Relaxed structures from a DFT study of the reaction Si (adatom) + Ga (top layer) → Si (top layer) + Ga (adatom) (incorporation of an adatom) on clean GaN(10-10)

They can include metastable forms and reference structures, such as a clean host or a free molecule. Learned potentials proposed many of the starting structures, and made any amorphous part.

A slab (Ga48H16N48Si), relaxed in r2SCAN+rVV10 with the first 48 atoms held:
113
Lattice="12.7076 0 0 0 10.3482 0 0 0 22.5" pbc="T T F"
H 0 4.658 6
H 3.177 4.658 6
H 6.354 4.658 6
H 9.531 4.658 6
H 0 9.832 6
H 3.177 9.832 6
H 6.354 9.832 6
H 9.531 9.832 6
H 0 2.281 6.529
H 3.177 2.281 6.529
H 6.354 2.281 6.529
H 9.531 2.281 6.529
H 0 7.455 6.529
H 3.177 7.455 6.529
H 6.354 7.455 6.529
H 9.531 7.455 6.529
Ga 0 0 7.483
Ga 3.177 0 7.483
Ga 6.354 0 7.483
Ga 9.531 0 7.483
N 0 1.949 7.483
N 3.177 1.949 7.483
N 6.354 1.949 7.483
N 9.531 1.949 7.483
Ga 0 5.174 7.483
Ga 3.177 5.174 7.483
Ga 6.354 5.174 7.483
Ga 9.531 5.174 7.483
N 0 7.123 7.483
N 3.177 7.123 7.483
N 6.354 7.123 7.483
N 9.531 7.123 7.483
Ga 1.589 2.587 8.4
Ga 4.765 2.587 8.4
Ga 7.942 2.587 8.4
Ga 11.119 2.587 8.4
N 1.589 4.536 8.4
N 4.765 4.536 8.4
N 7.942 4.536 8.4
N 11.119 4.536 8.4
Ga 1.589 7.761 8.4
Ga 4.765 7.761 8.4
Ga 7.942 7.761 8.4
Ga 11.119 7.761 8.4
N 1.589 9.71 8.4
N 4.765 9.71 8.4
N 7.942 9.71 8.4
N 11.119 9.71 8.4
N 1.6 1.934 10.226
N 4.766 1.923 10.212
N 7.93 1.934 10.226
N 11.119 1.926 10.224
Ga 1.587 5.127 10.244
Ga 4.765 5.138 10.232
Ga 7.944 5.127 10.244
N 1.587 7.092 10.218
N 4.765 7.099 10.218
N 7.944 7.092 10.219
N 11.119 7.095 10.222
Ga 1.586 10.319 10.241
Ga 4.766 10.313 10.24
Ga 7.945 10.319 10.241
Ga 11.119 10.308 10.246
Ga 11.119 5.13 10.252
Ga 0.007 2.583 11.11
Ga 9.524 2.583 11.11
Ga 0 7.759 11.108
Ga 3.173 7.771 11.093
Ga 6.358 7.77 11.094
Ga 9.53 7.759 11.108
N 3.174 9.698 11.148
N 6.357 9.698 11.148
Ga 3.209 2.571 11.151
Ga 6.321 2.571 11.151
N 0.004 4.521 11.173
N 3.19 4.518 11.161
N 6.34 4.518 11.162
N 9.527 4.521 11.173
N 0.001 9.696 11.162
N 9.529 9.696 11.162
N 0.003 1.907 13.003
N 3.203 1.906 12.996
N 6.328 1.905 12.998
N 9.528 1.907 13.004
Ga 3.15 5.142 13.016
Ga 6.38 5.142 13.018
N 0.001 7.07 13
N 3.169 7.086 12.979
N 6.362 7.086 12.98
N 9.53 7.07 13.001
Ga 0.005 5.122 13.102
Ga 9.526 5.122 13.102
Ga 3.162 10.309 13.061
Ga 6.369 10.309 13.062
Ga 9.532 10.308 13.087
Ga 12.706 10.308 13.087
Ga 1.617 2.701 13.631
Ga 7.914 2.701 13.632
Ga 11.119 2.72 13.641
Ga 1.584 7.903 13.632
Ga 4.765 7.901 13.613
Ga 7.947 7.903 13.633
Ga 11.119 7.894 13.636
N 1.613 4.503 13.899
N 7.919 4.503 13.898
N 11.119 4.512 13.903
N 4.765 4.637 13.91
N 1.587 9.69 13.89
N 4.765 9.693 13.854
N 7.944 9.69 13.89
N 11.119 9.685 13.887
Ga 4.766 2.302 14.153
Si 4.756 4.254 15.579

A slab (Ga48H16N48Si), relaxed in r2SCAN+rVV10 with the first 48 atoms held:
113
Lattice="12.7076 0 0 0 10.3482 0 0 0 22.5" pbc="T T F"
H 0 4.658 6
H 3.177 4.658 6
H 6.354 4.658 6
H 9.531 4.658 6
H 0 9.832 6
H 3.177 9.832 6
H 6.354 9.832 6
H 9.531 9.832 6
H 0 2.281 6.529
H 3.177 2.281 6.529
H 6.354 2.281 6.529
H 9.531 2.281 6.529
H 0 7.455 6.529
H 3.177 7.455 6.529
H 6.354 7.455 6.529
H 9.531 7.455 6.529
Ga 0 0 7.483
Ga 3.177 0 7.483
Ga 6.354 0 7.483
Ga 9.531 0 7.483
N 0 1.949 7.483
N 3.177 1.949 7.483
N 6.354 1.949 7.483
N 9.531 1.949 7.483
Ga 0 5.174 7.483
Ga 3.177 5.174 7.483
Ga 6.354 5.174 7.483
Ga 9.531 5.174 7.483
N 0 7.123 7.483
N 3.177 7.123 7.483
N 6.354 7.123 7.483
N 9.531 7.123 7.483
Ga 1.589 2.587 8.4
Ga 4.765 2.587 8.4
Ga 7.942 2.587 8.4
Ga 11.119 2.587 8.4
N 1.589 4.536 8.4
N 4.765 4.536 8.4
N 7.942 4.536 8.4
N 11.119 4.536 8.4
Ga 1.589 7.761 8.4
Ga 4.765 7.761 8.4
Ga 7.942 7.761 8.4
Ga 11.119 7.761 8.4
N 1.589 9.71 8.4
N 4.765 9.71 8.4
N 7.942 9.71 8.4
N 11.119 9.71 8.4
N 1.587 1.92 10.228
N 4.771 1.924 10.206
N 7.939 1.919 10.224
N 11.11 1.93 10.221
Ga 1.576 5.138 10.238
Ga 4.776 5.136 10.238
Ga 7.955 5.129 10.244
N 1.591 7.104 10.226
N 4.764 7.1 10.223
N 7.942 7.097 10.22
N 11.122 7.094 10.221
Ga 4.771 10.311 10.242
Ga 7.946 10.31 10.241
Ga 11.114 10.32 10.246
Ga 11.112 5.123 10.252
Ga 1.584 10.302 10.25
Ga 3.181 2.594 11.054
Ga 6.378 2.594 11.122
Ga 12.694 2.583 11.115
N 3.174 4.522 11.141
N 6.359 4.524 11.147
Ga 6.357 7.742 11.113
Ga 9.533 7.747 11.112
Ga 3.18 7.763 11.111
Ga 12.702 7.762 11.111
Ga 9.503 2.587 11.177
N 0.004 4.521 11.164
N 9.529 4.526 11.165
N 3.184 9.704 11.176
N 6.359 9.685 11.167
N 9.524 9.684 11.162
N 12.703 9.697 11.168
Ga 9.55 0.008 13.044
N 0.033 1.9 13.006
N 3.251 1.935 13.044
N 6.169 1.918 12.966
N 9.526 1.918 12.998
Ga 3.164 5.112 13.045
N 6.349 7.031 13.01
N 0.002 7.078 13.002
N 3.191 7.054 13.009
N 9.526 7.065 13.003
Ga 6.319 10.338 13.045
Ga 6.431 5.042 13.075
Ga 9.495 5.075 13.11
Ga 12.697 5.127 13.088
Ga 3.196 10.29 13.102
Ga 12.703 10.303 13.095
Si 4.757 2.681 13.443
Ga 11.104 2.704 13.631
Ga 1.593 7.888 13.639
Ga 4.78 7.881 13.638
Ga 7.938 7.859 13.638
Ga 11.11 7.89 13.64
Ga 1.593 2.732 13.655
N 4.759 4.3 13.716
N 1.6 4.521 13.89
N 7.948 4.468 13.933
N 11.125 4.5 13.883
N 1.598 9.684 13.882
N 4.78 9.667 13.909
N 7.929 9.694 13.9
N 11.105 9.684 13.894
Ga 7.99 2.61 14.374
Ga 7.917 0.244 15.876

A slab (Ga48H16N48Si), relaxed in r2SCAN+rVV10 with the first 48 atoms held:
113
Lattice="12.7076 0 0 0 10.3482 0 0 0 22.5" pbc="T T F"
H 0 4.658 6
H 3.177 4.658 6
H 6.354 4.658 6
H 9.531 4.658 6
H 0 9.832 6
H 3.177 9.832 6
H 6.354 9.832 6
H 9.531 9.832 6
H 0 2.281 6.529
H 3.177 2.281 6.529
H 6.354 2.281 6.529
H 9.531 2.281 6.529
H 0 7.455 6.529
H 3.177 7.455 6.529
H 6.354 7.455 6.529
H 9.531 7.455 6.529
Ga 0 0 7.483
Ga 3.177 0 7.483
Ga 6.354 0 7.483
Ga 9.531 0 7.483
N 0 1.949 7.483
N 3.177 1.949 7.483
N 6.354 1.949 7.483
N 9.531 1.949 7.483
Ga 0 5.174 7.483
Ga 3.177 5.174 7.483
Ga 6.354 5.174 7.483
Ga 9.531 5.174 7.483
N 0 7.123 7.483
N 3.177 7.123 7.483
N 6.354 7.123 7.483
N 9.531 7.123 7.483
Ga 1.589 2.587 8.4
Ga 4.765 2.587 8.4
Ga 7.942 2.587 8.4
Ga 11.119 2.587 8.4
N 1.589 4.536 8.4
N 4.765 4.536 8.4
N 7.942 4.536 8.4
N 11.119 4.536 8.4
Ga 1.589 7.761 8.4
Ga 4.765 7.761 8.4
Ga 7.942 7.761 8.4
Ga 11.119 7.761 8.4
N 1.589 9.71 8.4
N 4.765 9.71 8.4
N 7.942 9.71 8.4
N 11.119 9.71 8.4
N 1.602 1.926 10.226
N 4.765 1.921 10.208
N 7.929 1.926 10.226
N 11.119 1.924 10.226
Ga 1.586 5.131 10.243
Ga 4.765 5.134 10.238
Ga 7.945 5.131 10.243
Ga 11.119 5.129 10.248
N 1.589 7.1 10.225
N 4.765 7.1 10.22
N 7.941 7.1 10.225
N 11.119 7.097 10.224
Ga 1.589 10.313 10.244
Ga 4.765 10.314 10.234
Ga 7.942 10.313 10.244
Ga 11.119 10.308 10.248
Ga 0.009 2.584 11.11
Ga 3.207 2.6 11.127
Ga 6.324 2.6 11.127
Ga 9.521 2.584 11.11
N 3.176 4.533 11.144
N 6.355 4.533 11.144
Ga 3.18 7.745 11.112
Ga 6.351 7.745 11.112
Ga 0 7.759 11.111
Ga 9.531 7.759 11.111
N 0.001 4.52 11.162
N 9.53 4.52 11.162
N 0.003 9.695 11.165
N 3.187 9.687 11.166
N 6.344 9.687 11.166
N 9.528 9.695 11.165
N 0.017 1.899 13.005
N 3.272 1.942 12.999
N 6.258 1.942 12.999
N 9.514 1.899 13.005
N 3.2 7.048 13.019
N 6.331 7.048 13.019
N 0.007 7.073 13.004
N 9.524 7.073 13.004
Ga 3.168 10.34 13.039
Ga 6.363 10.34 13.039
Ga 0.009 5.119 13.088
Ga 3.212 5.065 13.074
Ga 6.319 5.065 13.074
Ga 9.522 5.119 13.088
Ga 0.004 10.301 13.09
Ga 9.527 10.301 13.09
Ga 1.629 2.707 13.631
Ga 7.901 2.707 13.631
Ga 11.119 2.714 13.637
Ga 1.602 7.885 13.638
Ga 4.765 7.893 13.647
Ga 7.929 7.885 13.638
Ga 11.119 7.888 13.64
N 4.765 4.265 13.761
N 1.603 4.5 13.877
N 7.928 4.5 13.877
N 11.119 4.507 13.881
N 1.611 9.685 13.877
N 4.765 9.711 13.935
N 7.92 9.685 13.877
N 11.119 9.681 13.888
Si 4.765 2.548 13.976
Ga 4.766 0.494 15.836

A slab (Ga48H16N48Si), relaxed in r2SCAN+rVV10 with the first 48 atoms held:
113
Lattice="12.7076 0 0 0 10.3482 0 0 0 22.5" pbc="T T F"
H 0 4.658 6
H 3.177 4.658 6
H 6.354 4.658 6
H 9.531 4.658 6
H 0 9.832 6
H 3.177 9.832 6
H 6.354 9.832 6
H 9.531 9.832 6
H 0 2.281 6.529
H 3.177 2.281 6.529
H 6.354 2.281 6.529
H 9.531 2.281 6.529
H 0 7.455 6.529
H 3.177 7.455 6.529
H 6.354 7.455 6.529
H 9.531 7.455 6.529
Ga 0 0 7.483
Ga 3.177 0 7.483
Ga 6.354 0 7.483
Ga 9.531 0 7.483
N 0 1.949 7.483
N 3.177 1.949 7.483
N 6.354 1.949 7.483
N 9.531 1.949 7.483
Ga 0 5.174 7.483
Ga 3.177 5.174 7.483
Ga 6.354 5.174 7.483
Ga 9.531 5.174 7.483
N 0 7.123 7.483
N 3.177 7.123 7.483
N 6.354 7.123 7.483
N 9.531 7.123 7.483
Ga 1.589 2.587 8.4
Ga 4.765 2.587 8.4
Ga 7.942 2.587 8.4
Ga 11.119 2.587 8.4
N 1.589 4.536 8.4
N 4.765 4.536 8.4
N 7.942 4.536 8.4
N 11.119 4.536 8.4
Ga 1.589 7.761 8.4
Ga 4.765 7.761 8.4
Ga 7.942 7.761 8.4
Ga 11.119 7.761 8.4
N 1.589 9.71 8.4
N 4.765 9.71 8.4
N 7.942 9.71 8.4
N 11.119 9.71 8.4
N 1.591 1.92 10.231
N 4.764 1.916 10.215
N 7.94 1.914 10.224
N 11.121 1.92 10.224
Ga 1.575 5.147 10.241
Ga 11.114 5.146 10.247
Ga 4.772 5.162 10.233
Ga 7.955 5.153 10.232
N 1.591 7.104 10.227
N 4.773 7.11 10.22
N 7.94 7.101 10.216
N 11.111 7.101 10.218
Ga 1.585 10.293 10.248
Ga 4.775 10.286 10.247
Ga 7.945 10.286 10.253
Ga 11.111 10.294 10.25
Ga 3.179 2.606 11.053
Ga 6.357 2.589 11.058
Ga 9.53 2.575 11.113
Ga 12.702 2.591 11.111
N 3.179 4.528 11.148
N 6.364 4.511 11.144
Ga 3.187 7.754 11.117
Ga 12.693 7.751 11.118
N 9.521 4.509 11.163
N 12.706 4.524 11.172
Ga 6.384 7.754 11.174
Ga 9.504 7.755 11.171
N 0.001 9.69 11.158
N 3.179 9.7 11.167
N 6.353 9.702 11.172
N 9.529 9.696 11.16
N 0.021 1.897 12.999
N 3.296 1.935 13.032
N 6.24 1.929 13.033
N 9.504 1.886 13
Ga 6.366 5.162 13.015
Ga 9.55 5.174 13.048
N 0.01 7.075 13.016
N 3.176 7.057 13.02
N 6.338 7.058 12.992
N 9.526 7.085 12.991
Ga 3.153 5.125 13.054
Ga 12.699 5.132 13.105
Ga 6.385 10.219 13.114
Ga 9.485 10.241 13.103
Ga 3.206 10.275 13.085
Ga 12.697 10.29 13.077
Si 4.773 2.697 13.472
Ga 1.604 2.707 13.644
Ga 11.108 2.699 13.64
Ga 1.589 7.904 13.646
Ga 4.792 7.871 13.645
Ga 11.09 7.883 13.639
Ga 7.924 2.676 13.661
N 4.771 4.314 13.732
N 1.599 4.493 13.891
N 7.929 4.5 13.918
N 11.104 4.492 13.893
N 1.6 9.706 13.87
N 4.766 9.664 13.9
N 7.935 9.661 13.927
N 11.119 9.683 13.877
Ga 7.949 7.755 14.295
Ga 8.003 5.478 15.897

A slab (Ga48H16N48Si), relaxed in r2SCAN+rVV10 with the first 48 atoms held:
113
Lattice="12.7076 0 0 0 10.3482 0 0 0 22.5" pbc="T T F"
H 0 4.658 6
H 3.177 4.658 6
H 6.354 4.658 6
H 9.531 4.658 6
H 0 9.832 6
H 3.177 9.832 6
H 6.354 9.832 6
H 9.531 9.832 6
H 0 2.281 6.529
H 3.177 2.281 6.529
H 6.354 2.281 6.529
H 9.531 2.281 6.529
H 0 7.455 6.529
H 3.177 7.455 6.529
H 6.354 7.455 6.529
H 9.531 7.455 6.529
Ga 0 0 7.483
Ga 3.177 0 7.483
Ga 6.354 0 7.483
Ga 9.531 0 7.483
N 0 1.949 7.483
N 3.177 1.949 7.483
N 6.354 1.949 7.483
N 9.531 1.949 7.483
Ga 0 5.174 7.483
Ga 3.177 5.174 7.483
Ga 6.354 5.174 7.483
Ga 9.531 5.174 7.483
N 0 7.123 7.483
N 3.177 7.123 7.483
N 6.354 7.123 7.483
N 9.531 7.123 7.483
Ga 1.589 2.587 8.4
Ga 4.765 2.587 8.4
Ga 7.942 2.587 8.4
Ga 11.119 2.587 8.4
N 1.589 4.536 8.4
N 4.765 4.536 8.4
N 7.942 4.536 8.4
N 11.119 4.536 8.4
Ga 1.589 7.761 8.4
Ga 4.765 7.761 8.4
Ga 7.942 7.761 8.4
Ga 11.119 7.761 8.4
N 1.589 9.71 8.4
N 4.765 9.71 8.4
N 7.942 9.71 8.4
N 11.119 9.71 8.4
N 1.601 1.926 10.23
N 4.765 1.917 10.206
N 7.93 1.926 10.23
N 11.119 1.926 10.228
Ga 1.582 5.133 10.238
Ga 4.765 5.141 10.229
Ga 7.949 5.133 10.237
N 1.59 7.099 10.223
N 4.765 7.103 10.222
N 7.94 7.099 10.223
N 11.119 7.095 10.224
Ga 1.591 10.311 10.247
Ga 4.765 10.307 10.244
Ga 7.94 10.311 10.247
Ga 11.119 10.307 10.246
Ga 11.119 5.129 10.251
Ga 0.01 2.585 11.112
Ga 3.209 2.58 11.127
Ga 6.322 2.58 11.127
Ga 9.521 2.585 11.112
N 3.177 4.517 11.129
N 6.354 4.518 11.129
Ga 0.001 7.758 11.112
Ga 3.178 7.768 11.111
Ga 6.352 7.768 11.111
Ga 9.53 7.758 11.112
N 0.003 4.521 11.17
N 9.528 4.522 11.17
N 0.001 9.693 11.161
N 3.178 9.703 11.171
N 6.352 9.703 11.17
N 9.53 9.693 11.161
N 0.024 1.9 13.007
N 3.298 1.946 13.019
N 6.233 1.946 13.019
N 9.507 1.9 13.007
Ga 3.172 5.1 13.008
Ga 6.358 5.1 13.007
N 3.182 7.047 12.999
N 6.349 7.047 12.999
N 0.006 7.069 13.008
N 9.524 7.07 13.008
Ga 0.008 5.118 13.098
Ga 9.522 5.117 13.1
Ga 0.004 10.299 13.082
Ga 3.197 10.322 13.099
Ga 6.334 10.322 13.099
Ga 9.527 10.299 13.082
Ga 1.639 2.696 13.641
Ga 7.893 2.696 13.64
Ga 11.12 2.707 13.639
Ga 1.601 7.893 13.638
Ga 4.765 7.875 13.639
Ga 7.93 7.894 13.638
Ga 11.119 7.89 13.64
N 4.765 4.336 13.719
N 1.616 4.494 13.885
N 7.914 4.493 13.883
N 11.119 4.5 13.89
N 1.6 9.689 13.874
N 4.765 9.656 13.883
N 7.931 9.689 13.874
N 11.119 9.684 13.881
Si 4.765 2.573 13.955
Ga 4.763 4.227 15.895

A slab (Ga48H16N48Si), relaxed in r2SCAN+rVV10 with the first 48 atoms held:
113
Lattice="12.7076 0 0 0 10.3482 0 0 0 22.5" pbc="T T F"
H 0 4.658 6
H 3.177 4.658 6
H 6.354 4.658 6
H 9.531 4.658 6
H 0 9.832 6
H 3.177 9.832 6
H 6.354 9.832 6
H 9.531 9.832 6
H 0 2.281 6.529
H 3.177 2.281 6.529
H 6.354 2.281 6.529
H 9.531 2.281 6.529
H 0 7.455 6.529
H 3.177 7.455 6.529
H 6.354 7.455 6.529
H 9.531 7.455 6.529
Ga 0 0 7.483
Ga 3.177 0 7.483
Ga 6.354 0 7.483
Ga 9.531 0 7.483
N 0 1.949 7.483
N 3.177 1.949 7.483
N 6.354 1.949 7.483
N 9.531 1.949 7.483
Ga 0 5.174 7.483
Ga 3.177 5.174 7.483
Ga 6.354 5.174 7.483
Ga 9.531 5.174 7.483
N 0 7.123 7.483
N 3.177 7.123 7.483
N 6.354 7.123 7.483
N 9.531 7.123 7.483
Ga 1.589 2.587 8.4
Ga 4.765 2.587 8.4
Ga 7.942 2.587 8.4
Ga 11.119 2.587 8.4
N 1.589 4.536 8.4
N 4.765 4.536 8.4
N 7.942 4.536 8.4
N 11.119 4.536 8.4
Ga 1.589 7.761 8.4
Ga 4.765 7.761 8.4
Ga 7.942 7.761 8.4
Ga 11.119 7.761 8.4
N 1.589 9.71 8.4
N 4.765 9.71 8.4
N 7.942 9.71 8.4
N 11.119 9.71 8.4
N 1.599 1.924 10.231
N 4.771 1.924 10.215
N 7.933 1.923 10.228
N 11.109 1.928 10.231
Ga 1.58 5.135 10.239
Ga 4.764 5.136 10.235
Ga 7.954 5.133 10.239
Ga 11.117 5.126 10.248
N 1.59 7.101 10.224
N 4.761 7.099 10.219
N 7.945 7.098 10.22
N 11.12 7.095 10.221
Ga 1.59 10.308 10.25
Ga 4.763 10.313 10.238
Ga 7.947 10.31 10.243
Ga 11.117 10.313 10.248
Ga 0 2.584 11.108
Ga 3.201 2.593 11.107
Ga 6.354 2.604 11.125
Ga 9.504 2.582 11.149
N 3.17 4.524 11.138
N 6.358 4.528 11.127
Ga 6.353 7.745 11.106
Ga 3.179 7.762 11.111
Ga 9.533 7.76 11.11
Ga 12.705 7.759 11.108
N 6.35 9.686 11.145
N 0.002 4.52 11.164
N 9.531 4.518 11.16
N 0.001 9.695 11.164
N 3.183 9.702 11.179
N 9.531 9.695 11.165
N 0.021 1.895 13.003
N 3.262 1.937 13.032
N 6.206 1.943 12.977
N 9.507 1.902 13.023
Ga 3.179 5.099 13.045
Ga 6.366 5.058 13.039
N 6.339 7.027 12.996
N 0.005 7.072 13.001
N 3.189 7.052 13.007
N 9.53 7.064 12.996
Ga 6.341 10.308 13.026
Ga 9.516 5.105 13.083
Ga 12.706 5.122 13.088
Ga 0.001 10.296 13.088
Ga 3.196 10.308 13.104
Ga 9.525 10.308 13.094
Ga 1.607 2.715 13.642
Ga 11.116 2.704 13.635
Ga 1.597 7.888 13.634
Ga 4.776 7.882 13.628
Ga 7.929 7.868 13.619
Ga 11.115 7.888 13.636
N 4.757 4.305 13.703
Si 4.739 2.618 13.76
N 1.6 4.507 13.883
N 7.933 4.492 13.862
N 11.119 4.498 13.882
N 1.601 9.684 13.885
N 4.786 9.673 13.904
N 7.915 9.668 13.851
N 11.118 9.679 13.891
Ga 7.966 2.642 13.969
Ga 6.193 1.811 15.532
